Relaxed structures: Fm-3m VH2(111) on Fm-3m Cu(111)

3 cells of VH2(111) on 4 of Cu(111), with [11-2] along [10-1]; the film is strained by −1.4% and −1.4% in the plane and +0.7% along its normal. The learned potential PET-MAD placed the film on the substrate, for up to three pairs of terminations. DFT then relaxed up to 6 Å on each side of the interface, with the rest of the substrate held and the rest of the film rigid, and the same atoms of each slab alone.

The interface (24 Cu, 24 H and 12 V atoms), relaxed in r2SCAN+rVV10:
60
Lattice="5.0479 0 0 -2.5239 4.3716 0 0 0 33.6" pbc="T T F"
Cu 1.262 0.724 6.537
Cu 3.787 0.724 6.537
Cu 0.001 2.909 6.537
Cu 2.525 2.909 6.537
Cu 0 1.452 8.565
Cu 2.524 1.452 8.565
Cu -1.262 3.638 8.565
Cu 1.262 3.638 8.565
Cu 0.005 0.002 10.597
Cu 2.529 0.002 10.597
Cu -1.257 2.188 10.597
Cu 1.267 2.188 10.597
Cu 1.281 0.733 12.639
Cu 3.804 0.723 12.64
Cu 0.009 2.917 12.641
Cu 2.538 2.912 12.648
Cu 2.581 1.448 14.699
Cu 0.024 1.451 14.68
Cu 1.264 3.615 14.699
Cu -1.243 3.672 14.698
Cu 1.332 2.097 16.716
Cu -1.184 2.272 16.717
Cu 2.45 4.367 16.714
Cu 2.552 0.005 16.809
H 4.271 0.009 18.38
H 1.676 1.508 18.383
H -0.851 2.878 18.382
V 0.903 0.008 19.106
V 3.359 1.427 19.112
V 0.834 2.963 19.106
H 2.539 0.008 19.748
H 0.017 1.465 19.712
H 2.538 2.925 19.712
H 0.848 0.008 20.918
H 3.384 1.472 20.92
H 0.86 2.916 20.918
V 2.539 0.008 21.539
V 0.014 1.466 21.553
V 2.539 2.922 21.552
H 4.219 0.009 22.164
H 1.698 1.464 22.164
H -0.826 2.925 22.165
H 2.539 0.009 23.36
H 0.016 1.466 23.36
H 2.539 2.923 23.36
V 4.221 0.01 23.974
V 1.697 1.467 23.974
V -0.827 2.924 23.974
H 0.857 0.008 24.602
H 3.381 1.465 24.602
H 0.857 2.922 24.602
H 4.22 0.002 25.79
H 1.696 1.459 25.79
H -0.828 2.916 25.79
V 0.856 0.002 26.343
V 3.381 1.46 26.343
V 0.856 2.917 26.343
H 2.541 0.001 27.137
H 0.017 1.458 27.137
H 2.541 2.915 27.137

The strained slab of Fm-3m VH2(111) alone (24 H and 12 V atoms), relaxed in r2SCAN+rVV10:
36
Lattice="5.0479 0 0 -2.5239 4.3716 0 0 0 22.4" pbc="T T F"
H 4.225 0.025 6.736
H 1.701 1.482 6.735
H -0.823 2.939 6.736
V 0.86 0.026 7.583
V 3.383 1.483 7.583
V 0.86 2.94 7.583
H 2.543 0.025 8.152
H 0.018 1.483 8.152
H 2.542 2.94 8.152
H 0.857 0.022 9.346
H 3.381 1.479 9.346
H 0.857 2.937 9.346
V 2.54 0.023 9.98
V 0.016 1.48 9.98
V 2.54 2.937 9.98
H 4.223 0.024 10.6
H 1.699 1.482 10.6
H -0.825 2.939 10.6
H 2.539 0.022 11.796
H 0.015 1.479 11.796
H 2.539 2.936 11.796
V 4.221 0.023 12.41
V 1.697 1.48 12.41
V -0.827 2.938 12.41
H 0.857 0.021 13.038
H 3.381 1.478 13.038
H 0.857 2.936 13.038
H 4.22 0.015 14.226
H 1.696 1.472 14.226
H -0.828 2.929 14.226
V 0.856 0.016 14.779
V 3.38 1.473 14.779
V 0.856 2.93 14.779
H 2.54 0.014 15.573
H 0.016 1.471 15.573
H 2.54 2.929 15.573
